Relaxed surfaces of Y5Al3C4 (C2/m)

Miller indices refer to the conventional cell with roughly a = 11.8 Å, b = 3.6 Å, c = 11.2 Å, beta = 113.1°. A slab's termination, or an adsorbate's site, needn't be the most stable one. Unless it was free, the lattice is the bulk crystal's, which may come from another functional.

A (10-2) slab with Al2C4Y8 beyond the crystal's formula (Al11C16Y23), relaxed in r2SCAN:
50
Lattice="3.5922 0 0 0 21.9502 0 0 0 26.5635" pbc="T T F"
Y 1.796 11.727 7.633
Y 0 8.488 7.736
Y 1.796 5.223 8.008
Al 0 14.532 8.068
Y 0 2.084 8.583
C 0 12.693 8.733
C 1.796 9.569 8.772
C 0 6.398 9.012
C 1.796 3.325 9.518
Y 0 10.763 10.417
Y 1.796 7.704 10.496
Y 1.796 13.793 10.488
Y 0 16.933 10.472
Al 0 21.742 10.612
Y 0 4.646 10.807
Al 1.796 19.755 10.815
Al 1.796 2.082 11.103
C 1.796 17.99 11.624
C 0 14.932 11.751
C 1.796 11.771 11.857
C 0 8.656 11.963
Y 1.796 9.819 13.187
Y 0 12.91 13.227
Al 0 2.726 13.295
Al 1.796 4.957 13.282
Al 0 7.189 13.269
Y 1.796 15.932 13.282
Y 0 18.954 13.336
Y 1.796 0.095 13.376
C 0 1.259 14.601
C 1.796 20.094 14.707
C 0 16.932 14.812
C 1.796 13.874 14.94
Al 1.796 7.832 15.46
Al 1.796 12.11 15.749
Y 0 5.269 15.757
Al 0 10.123 15.951
Y 1.796 2.211 16.068
Y 0 14.932 16.091
Y 1.796 18.071 16.075
Y 0 21.101 16.147
C 1.796 6.59 17.046
C 0 3.516 17.552
C 1.796 0.345 17.792
C 0 19.171 17.831
Y 0 7.831 17.98
Al 0 17.333 18.496
Y 1.796 4.692 18.556
Y 0 1.427 18.828
Y 1.796 20.137 18.93

A (10-2) slab with Y6 beyond the crystal's formula (Al24C32Y46), relaxed in r2SCAN:
102
Lattice="7.1845 0 0 0 21.9502 0 0 0 26.5635" pbc="T T F"
Y 1.796 11.866 7.617
Y 0.004 8.501 7.739
Y 3.588 8.501 7.739
Y 5.388 11.666 7.654
Al 1.796 15.547 7.68
Al 4.04 14.399 7.782
Al 6.736 14.399 7.782
Y 1.796 5.237 8.004
Y 5.388 5.243 8.005
Y 0 2.103 8.57
Y 3.592 2.103 8.57
C 1.796 9.61 8.755
C 5.388 9.551 8.792
C 3.613 12.71 8.795
C 7.163 12.71 8.795
C 0.004 6.409 9.014
C 3.588 6.409 9.014
C 1.796 3.34 9.516
C 5.388 3.343 9.512
Y 0.008 10.769 10.424
Y 3.584 10.769 10.424
Y 1.796 13.819 10.444
Y 1.796 7.721 10.495
Y 5.388 7.707 10.507
Y 5.388 13.766 10.506
Y 0.016 16.921 10.456
Y 3.576 16.921 10.456
Al 0.001 21.747 10.578
Al 3.591 21.747 10.578
Y 0.002 4.655 10.803
Y 3.59 4.655 10.803
Al 1.796 19.749 10.806
Al 5.388 19.753 10.812
Al 1.796 2.092 11.093
Al 5.388 2.097 11.092
C 1.796 18.003 11.636
C 5.388 17.995 11.606
C 0.001 14.928 11.758
C 3.591 14.928 11.758
C 5.388 11.744 11.889
C 1.796 11.761 11.859
C 0.003 8.652 11.973
C 3.589 8.652 11.973
Y 1.796 9.826 13.195
Y 5.388 9.814 13.202
Y 0.007 12.919 13.225
Y 3.586 12.919 13.225
Al 0.007 2.732 13.291
Al 3.585 2.732 13.291
Al 1.796 4.957 13.282
Al 5.388 4.957 13.282
Al 0.007 7.183 13.273
Al 3.585 7.183 13.273
Y 1.796 15.932 13.282
Y 5.388 15.932 13.282
Y 0.007 18.945 13.339
Y 3.586 18.945 13.339
Y 1.796 0.088 13.369
Y 5.388 0.1 13.362
C 0.003 1.262 14.591
C 3.589 1.262 14.591
C 1.796 20.103 14.704
C 5.388 20.12 14.675
C 0.001 16.936 14.806
C 3.591 16.936 14.806
C 1.796 13.862 14.927
C 5.388 13.87 14.958
Al 1.796 7.823 15.47
Al 5.388 7.817 15.471
Y 0.002 5.259 15.761
Y 3.59 5.259 15.761
Al 1.796 12.116 15.757
Al 5.388 12.112 15.751
Al 0.001 10.118 15.985
Al 3.591 10.118 15.985
Y 1.796 2.194 16.069
Y 5.388 2.208 16.056
Y 0.016 14.944 16.107
Y 3.576 14.944 16.107
Y 1.796 18.046 16.119
Y 5.388 18.099 16.058
Y 0.008 21.096 16.14
Y 3.584 21.096 16.14
C 1.796 6.574 17.047
C 5.388 6.571 17.051
C 0.004 3.505 17.55
C 3.588 3.505 17.55
C 1.796 0.304 17.808
C 5.388 0.363 17.772
C 3.613 19.154 17.769
C 7.163 19.154 17.769
Y 0 7.811 17.994
Y 3.592 7.811 17.994
Y 1.796 4.677 18.559
Y 5.388 4.672 18.559
Y 0.004 1.413 18.824
Y 3.588 1.413 18.824
Al 4.04 17.465 18.782
Al 6.736 17.465 18.782
Al 1.796 16.317 18.884
Y 1.796 19.998 18.946
Y 5.388 20.199 18.91

A (10-2) slab with AlC4Y13 beyond the crystal's formula (Al22C32Y48), relaxed in r2SCAN:
102
Lattice="3.5922 0 0 0 43.9003 0 0 0 26.5635" pbc="T T F"
Y 1.796 33.647 7.599
Y 1.796 11.73 7.707
Y 0 30.41 7.717
Y 0 8.517 7.805
Y 1.796 5.311 8.004
Y 1.796 27.148 8.004
Al 0 36.456 8.026
Y 1.796 43.019 8.103
Al 0 14.545 8.156
Y 0 2.133 8.271
Y 0 24.017 8.595
C 1.796 31.495 8.748
C 0 34.618 8.692
C 1.796 9.584 8.847
C 0 12.703 8.796
C 0 6.43 9.046
C 0 28.327 9.002
C 1.796 3.386 9.407
C 1.796 25.262 9.524
Y 0 32.698 10.388
Y 1.796 35.728 10.449
Y 0 38.884 10.418
Y 0 10.753 10.501
Y 0 16.936 10.514
Y 1.796 29.64 10.481
Y 1.796 7.687 10.572
Y 1.796 13.78 10.564
Al 0 21.743 10.633
Al 0 43.646 10.576
Y 0 4.542 10.733
Al 1.796 41.563 10.655
Al 1.796 1.952 10.812
Al 1.796 19.759 10.847
Y 0 26.589 10.806
Al 1.796 24.027 11.115
C 1.796 18.004 11.663
C 0 36.862 11.706
C 1.796 39.895 11.654
C 0 14.946 11.78
C 1.796 33.704 11.822
C 1.796 11.754 11.926
C 0 30.592 11.944
C 0 8.64 12.03
Y 1.796 31.765 13.163
Y 0 34.858 13.189
Y 1.796 37.878 13.235
Y 1.796 0.107 13.278
Al 0 2.755 13.263
Al 1.796 4.957 13.282
Al 0 7.159 13.301
Y 1.796 9.808 13.285
Y 0 12.909 13.3
Y 1.796 15.937 13.329
Al 0 24.68 13.304
Al 1.796 26.907 13.282
Al 0 29.134 13.259
Y 0 40.906 13.264
Y 0 18.957 13.375
Y 1.796 22.05 13.4
C 0 1.274 14.533
C 0 23.222 14.62
C 1.796 42.06 14.638
C 1.796 20.11 14.742
C 0 38.869 14.784
C 1.796 13.92 14.91
C 0 16.952 14.858
C 1.796 35.811 14.9
Al 1.796 29.788 15.449
Al 1.796 34.055 15.717
Y 0 5.373 15.83
Al 1.796 7.963 15.752
Y 0 27.226 15.757
Al 1.796 12.252 15.909
Al 0 32.071 15.931
Y 1.796 2.227 15.992
Al 0 10.169 15.988
Y 0 36.879 16.05
Y 1.796 40.035 16
Y 0 14.931 16.145
Y 1.796 18.086 16.115
Y 1.796 24.175 16.082
Y 0 43.061 16.062
Y 0 21.116 16.175
C 1.796 28.553 17.039
C 1.796 6.529 17.157
C 0 3.484 17.517
C 0 25.488 17.562
C 1.796 0.33 17.717
C 1.796 22.32 17.815
C 0 41.112 17.767
C 0 19.197 17.872
Y 0 29.798 17.969
Y 0 7.782 18.293
Al 0 39.27 18.407
Y 1.796 10.795 18.46
Al 0 17.359 18.537
Y 1.796 4.604 18.56
Y 1.796 26.667 18.56
Y 0 1.397 18.759
Y 0 23.404 18.847
Y 1.796 42.085 18.856
Y 1.796 20.168 18.964

A (10-2) slab with Al2Y8 beyond the crystal's formula (Al26C32Y48), relaxed in r2SCAN:
106
Lattice="3.5922 0 0 0 43.9003 0 0 0 26.8569" pbc="T T F"
Y 1.796 33.637 7.741
Al 0 40.311 7.742
Y 1.796 11.723 7.804
Y 0 8.504 7.918
Y 0 30.424 7.868
Al 1.796 38.278 7.927
Al 0 36.378 8.015
Y 1.796 27.162 8.149
Y 1.796 42.804 8.146
Y 1.796 5.291 8.178
Al 0 14.552 8.249
Y 0 2.102 8.583
Y 0 24.036 8.731
C 0 34.614 8.849
C 0 12.707 8.883
C 1.796 31.506 8.899
C 1.796 9.576 8.953
C 0 28.337 9.148
C 0 6.43 9.192
C 1.796 3.379 9.61
C 1.796 25.277 9.667
Y 0 32.712 10.547
Y 0 10.766 10.603
Y 1.796 13.792 10.648
Y 0 16.965 10.609
Y 1.796 29.651 10.631
Y 1.796 35.769 10.582
Y 0 38.876 10.644
Y 1.796 7.719 10.698
Al 0 43.61 10.675
Al 0 21.769 10.766
Al 1.796 41.522 10.846
Y 0 4.603 10.924
Al 1.796 19.789 10.978
Y 0 26.599 10.952
Al 1.796 2.024 11.104
Al 1.796 24.038 11.255
C 1.796 18.025 11.76
C 0 14.965 11.853
C 0 36.823 11.917
C 1.796 39.921 11.925
C 1.796 11.752 12.003
C 1.796 33.69 11.973
C 0 30.59 12.097
C 0 8.661 12.168
Y 1.796 31.764 13.316
Y 0 34.847 13.341
Al 0 2.735 13.414
Al 1.796 4.957 13.428
Al 0 7.18 13.443
Y 1.796 9.846 13.406
Y 0 12.934 13.386
Y 1.796 15.96 13.414
Al 0 24.684 13.449
Al 1.796 26.907 13.428
Al 0 29.13 13.408
Y 1.796 37.855 13.443
Y 1.796 0.068 13.451
Y 0 18.967 13.515
Y 1.796 22.051 13.541
Y 0 40.88 13.471
C 0 1.253 14.689
C 0 23.224 14.76
C 1.796 13.894 14.932
C 0 16.991 14.94
C 1.796 20.125 14.884
C 1.796 42.063 14.854
C 0 38.85 15.004
C 1.796 35.79 15.097
Al 1.796 29.777 15.602
Al 1.796 7.891 15.753
Y 0 5.311 15.932
Y 0 27.216 15.905
Al 1.796 34.026 15.879
Al 1.796 12.293 16.011
Al 0 32.046 16.091
Y 1.796 2.196 16.158
Al 0 10.204 16.182
Y 0 14.939 16.213
Y 1.796 24.164 16.226
Y 0 36.849 16.247
Y 1.796 40.022 16.209
Y 1.796 18.046 16.275
Y 0 21.102 16.31
Y 0 43.049 16.254
C 1.796 6.535 17.246
C 1.796 28.538 17.19
C 0 3.484 17.665
C 0 25.477 17.709
C 1.796 0.338 17.904
C 0 19.2 18.008
C 1.796 22.308 17.958
C 0 41.108 17.974
Y 0 29.779 18.126
Y 0 7.813 18.274
Al 0 39.262 18.608
Y 1.796 4.624 18.679
Y 1.796 11.011 18.711
Y 1.796 26.652 18.708
Al 0 17.437 18.841
Y 0 1.41 18.939
Al 1.796 15.537 18.93
Y 0 23.391 18.989
Al 0 13.504 19.115
Y 1.796 20.178 19.116
Y 1.796 42.091 19.053

A (10-2) slab with AlY3 beyond the crystal's formula (Al13C16Y23), relaxed in r2SCAN:
52
Lattice="3.5922 0 0 0 21.9502 0 0 0 26.5635" pbc="T T F"
Y 1.796 11.657 7.565
Y 0 8.434 7.691
Al 0 14.355 7.796
Al 1.796 16.281 7.899
Y 1.796 5.177 7.999
Y 0 2.056 8.605
C 1.796 9.516 8.714
C 0 12.616 8.682
C 0 6.356 8.987
C 1.796 3.305 9.533
Y 0 10.758 10.36
Y 1.796 13.834 10.377
Y 1.796 7.691 10.459
Y 0 17.028 10.465
Al 0 21.777 10.665
Y 0 4.639 10.809
Al 1.796 19.789 10.901
Al 1.796 2.077 11.132
C 0 14.928 11.713
C 1.796 18.056 11.727
C 1.796 11.736 11.778
C 0 8.626 11.92
Y 1.796 9.82 13.126
Y 0 12.921 13.132
Al 0 7.182 13.244
Al 0 2.733 13.32
Al 1.796 4.957 13.282
Y 1.796 15.932 13.282
Y 1.796 0.094 13.437
Y 0 18.944 13.431
C 0 1.288 14.644
C 1.796 13.809 14.836
C 1.796 20.129 14.785
C 0 16.937 14.85
Al 1.796 7.838 15.432
Al 1.796 12.075 15.662
Y 0 5.275 15.755
Al 0 10.088 15.898
Y 1.796 2.224 16.104
Y 0 14.836 16.099
Y 1.796 18.031 16.187
Y 0 21.106 16.204
C 1.796 6.61 17.031
C 0 3.559 17.577
C 1.796 0.398 17.85
C 0 19.249 17.882
Y 0 7.858 17.958
Y 1.796 4.737 18.564
Al 1.796 15.583 18.665
Al 0 17.509 18.768
Y 0 1.48 18.872
Y 1.796 20.208 18.999

A (10-2) slab with Al4Y8 beyond the crystal's formula (Al28C32Y48), relaxed in r2SCAN:
108
Lattice="3.5922 0 0 0 43.9003 0 0 0 26.8569" pbc="T T F"
Y 1.796 11.371 7.334
Al 0 39.975 7.305
Al 0 14.106 7.411
Al 1.796 16.049 7.537
Y 0 8.139 7.647
Y 1.796 4.926 8.14
Y 0 30.704 8.065
Y 1.796 33.926 8.091
Y 1.796 27.428 8.183
C 0 12.407 8.378
Al 0 36.653 8.46
C 1.796 9.282 8.599
Y 0 24.26 8.595
Al 1.796 38.544 8.594
Y 1.796 41.97 8.599
Y 0 1.781 8.805
C 0 6.142 9.069
C 1.796 31.743 9.139
C 0 28.553 9.239
C 0 34.865 9.241
C 1.796 25.456 9.59
C 1.796 3.111 9.728
Y 1.796 13.739 10.001
Y 0 17.016 10.072
Y 0 10.616 10.16
Y 1.796 7.552 10.466
Al 0 21.864 10.493
Al 1.796 19.84 10.616
Y 1.796 29.798 10.789
Y 0 4.455 10.948
Y 0 26.712 10.945
Y 0 32.872 10.855
Y 1.796 35.922 11.022
Al 0 43.475 10.983
Al 1.796 24.128 11.108
Y 0 39.044 11.191
C 0 14.896 11.274
C 1.796 18.059 11.346
Al 1.796 1.916 11.351
C 1.796 11.638 11.502
Al 1.796 41.624 11.583
C 0 8.555 11.889
C 0 30.672 12.293
C 1.796 33.775 12.314
C 0 36.924 12.397
C 1.796 39.957 12.523
Y 0 12.914 12.749
Y 1.796 15.917 12.866
Y 1.796 9.825 13.012
Y 0 18.918 13.107
Al 0 7.166 13.264
Y 1.796 22.02 13.287
Al 0 24.668 13.329
Al 1.796 4.957 13.428
Al 1.796 26.907 13.428
Al 0 29.147 13.528
Al 0 2.749 13.593
Y 1.796 31.795 13.57
Y 1.796 0.09 13.844
Y 0 34.897 13.75
Y 1.796 37.898 13.991
Y 0 40.9 14.108
C 1.796 13.858 14.334
C 0 16.891 14.46
C 1.796 20.04 14.543
C 0 23.142 14.564
C 0 1.36 14.968
Al 1.796 12.191 15.274
C 1.796 42.177 15.355
Al 1.796 7.999 15.505
C 1.796 35.756 15.511
C 0 38.919 15.582
Y 0 14.771 15.666
Al 1.796 29.687 15.749
Y 1.796 17.893 15.835
Y 0 5.459 15.909
Al 0 10.339 15.874
Y 0 27.102 15.911
Y 0 20.943 16.002
Y 1.796 24.017 16.068
Al 1.796 33.975 16.241
Y 1.796 2.363 16.391
Al 0 31.951 16.364
Y 0 43.199 16.697
Y 0 36.799 16.785
Y 1.796 40.075 16.855
C 1.796 6.803 17.129
C 1.796 28.359 17.267
C 0 18.95 17.616
C 0 25.262 17.618
C 1.796 22.072 17.718
C 0 3.772 17.787
Y 0 8.133 18.051
C 1.796 0.632 18.258
Y 1.796 11.845 18.258
Al 1.796 15.271 18.262
Y 0 29.554 18.262
Al 0 17.161 18.397
C 0 41.407 18.479
Y 1.796 4.989 18.717
Y 1.796 26.387 18.673
Y 1.796 19.889 18.766
Y 0 23.111 18.792
Y 0 1.775 19.21
Al 1.796 37.765 19.32
Al 0 39.709 19.446
Y 1.796 42.444 19.523
Al 0 13.84 19.551

A (10-2) slab with Al2Y10 beyond the crystal's formula (Al26C32Y50), relaxed in r2SCAN:
108
Lattice="3.5922 0 0 0 43.9003 0 0 0 26.8569" pbc="T T F"
Y 1.796 11.691 7.774
Y 1.796 33.65 7.816
Al 0 40.309 7.772
Y 0 8.477 7.902
Y 0 30.457 7.936
Al 1.796 38.285 7.926
Al 0 36.39 8.084
Y 1.796 5.269 8.172
Al 0 14.525 8.213
Y 1.796 21.079 8.248
Y 1.796 27.258 8.151
Y 1.796 42.804 8.169
Y 0 24.09 8.434
Y 0 2.087 8.584
C 0 12.68 8.846
C 1.796 9.552 8.933
C 0 34.63 8.917
C 1.796 31.527 8.97
C 0 6.41 9.183
C 0 28.379 9.188
C 1.796 3.366 9.613
C 1.796 25.346 9.567
Y 0 10.749 10.579
Y 1.796 13.773 10.614
Y 0 16.963 10.563
Y 0 32.709 10.631
Y 1.796 7.703 10.686
Al 0 21.719 10.718
Y 1.796 29.644 10.709
Y 1.796 35.76 10.652
Y 0 38.878 10.68
Al 0 43.609 10.696
Al 1.796 19.648 10.825
Y 0 4.591 10.923
Y 0 26.505 10.886
Al 1.796 41.526 10.869
Al 1.796 23.921 10.981
Al 1.796 2.013 11.106
C 0 14.94 11.812
C 1.796 17.974 11.796
C 0 36.841 11.945
C 1.796 11.733 11.974
C 1.796 33.681 12.039
C 1.796 39.933 11.956
C 0 8.649 12.151
C 0 30.587 12.168
Al 0 2.74 13.425
Al 1.796 4.957 13.428
Al 0 7.174 13.432
Y 1.796 9.838 13.385
Y 0 12.926 13.356
Y 1.796 15.948 13.371
Y 0 18.957 13.446
Y 1.796 22.052 13.442
Al 0 24.704 13.415
Al 1.796 26.907 13.428
Al 0 29.111 13.442
Y 1.796 31.763 13.415
Y 0 34.857 13.411
Y 1.796 0.076 13.472
Y 1.796 37.867 13.486
Y 0 40.889 13.501
C 0 1.266 14.706
C 0 23.228 14.689
C 1.796 20.134 14.818
C 1.796 13.882 14.901
C 0 16.974 14.911
C 1.796 42.081 14.883
C 0 38.875 15.045
C 1.796 35.841 15.061
Al 1.796 7.902 15.751
Y 0 5.324 15.934
Al 1.796 29.894 15.876
Al 1.796 12.289 15.988
Y 0 27.31 15.971
Al 1.796 34.167 16.032
Y 1.796 24.171 16.148
Al 0 32.096 16.139
Y 1.796 2.211 16.171
Al 0 10.206 16.161
Y 0 14.937 16.177
Y 1.796 18.054 16.205
Y 0 21.106 16.226
Y 1.796 40.042 16.243
Y 0 36.852 16.294
Y 0 43.066 16.277
C 1.796 6.549 17.244
C 1.796 28.468 17.29
C 0 3.505 17.674
C 0 25.436 17.669
C 1.796 0.362 17.924
C 0 19.184 17.94
C 1.796 22.288 17.887
C 0 41.134 18.011
Y 0 7.827 18.273
Y 0 29.725 18.423
Y 1.796 32.736 18.609
Al 0 39.29 18.644
Y 1.796 4.645 18.685
Y 1.796 11.011 18.688
Y 1.796 26.557 18.706
Al 0 17.425 18.772
Al 1.796 15.53 18.931
Y 0 23.358 18.92
Y 0 1.437 18.955
Y 1.796 20.164 19.041
Al 0 13.506 19.084
Y 1.796 42.124 19.083

A (10-2) slab with Al2C4Y10 beyond the crystal's formula (Al11C16Y25), relaxed in r2SCAN:
52
Lattice="3.5922 0 0 0 21.9502 0 0 0 26.5635" pbc="T T F"
Y 1.796 11.699 7.675
Y 0 8.491 7.787
Y 1.796 5.289 7.999
Al 0 14.518 8.116
Y 1.796 21.057 8.122
Y 0 2.118 8.277
C 1.796 9.561 8.824
C 0 12.677 8.758
C 0 6.412 9.037
C 1.796 3.373 9.413
Y 0 10.737 10.475
Y 1.796 13.763 10.525
Y 0 16.933 10.461
Y 1.796 7.673 10.558
Al 0 21.695 10.593
Y 0 4.532 10.733
Al 1.796 19.616 10.685
Al 1.796 1.943 10.82
C 0 14.925 11.736
C 1.796 17.957 11.691
C 1.796 11.738 11.894
C 0 8.63 12.013
Y 1.796 0.113 13.3
Al 0 2.761 13.275
Al 1.796 4.957 13.282
Al 0 7.154 13.289
Y 1.796 9.802 13.263
Y 0 12.905 13.264
Y 1.796 15.932 13.282
Y 0 18.96 13.3
C 0 1.285 14.55
C 1.796 20.126 14.669
C 0 16.94 14.828
C 1.796 13.908 14.872
Al 1.796 7.971 15.743
Y 0 5.382 15.831
Al 1.796 12.249 15.878
Y 1.796 2.242 16.005
Al 0 10.17 15.97
Y 1.796 18.101 16.038
Y 0 14.932 16.103
Y 0 21.128 16.088
C 1.796 6.541 17.151
C 0 3.503 17.527
C 1.796 0.354 17.739
C 0 19.187 17.806
Y 0 7.797 18.286
Y 1.796 10.807 18.441
Al 0 17.346 18.447
Y 1.796 4.626 18.564
Y 0 1.424 18.777
Y 1.796 20.166 18.888

A (10-2) slab with C4Y8 beyond the crystal's formula (Al9C16Y23), relaxed in r2SCAN:
48
Lattice="3.5922 0 0 0 21.9502 0 0 0 26.5635" pbc="T T F"
Y 1.796 11.74 7.632
Y 0 8.466 7.7
Y 1.796 5.189 7.992
Y 0 2.067 8.598
C 1.796 9.508 8.749
C 0 12.59 8.815
C 0 6.364 8.986
C 1.796 3.312 9.528
Y 1.796 13.772 10.306
Y 0 10.737 10.366
Y 1.796 7.692 10.458
Y 0 17.065 10.572
Al 0 21.75 10.637
Y 0 4.644 10.799
Al 1.796 19.797 10.927
Al 1.796 2.087 11.126
C 0 14.983 11.638
C 1.796 18.017 11.731
C 1.796 11.763 11.834
C 0 8.627 11.94
Y 1.796 9.814 13.141
Y 0 12.91 13.083
Al 0 2.736 13.307
Al 1.796 4.957 13.282
Al 0 7.178 13.257
Y 1.796 15.932 13.282
Y 1.796 0.101 13.422
Y 0 18.954 13.481
C 0 1.288 14.624
C 1.796 20.101 14.729
C 1.796 13.848 14.833
C 0 16.882 14.926
Al 1.796 7.827 15.438
Al 1.796 12.067 15.636
Y 0 5.27 15.765
Al 0 10.114 15.926
Y 0 14.799 15.991
Y 1.796 2.222 16.105
Y 0 21.127 16.198
Y 1.796 18.093 16.258
C 1.796 6.603 17.036
C 0 3.551 17.578
C 0 19.275 17.749
C 1.796 0.406 17.815
Y 0 7.847 17.965
Y 1.796 4.725 18.571
Y 0 1.448 18.864
Y 1.796 20.125 18.931
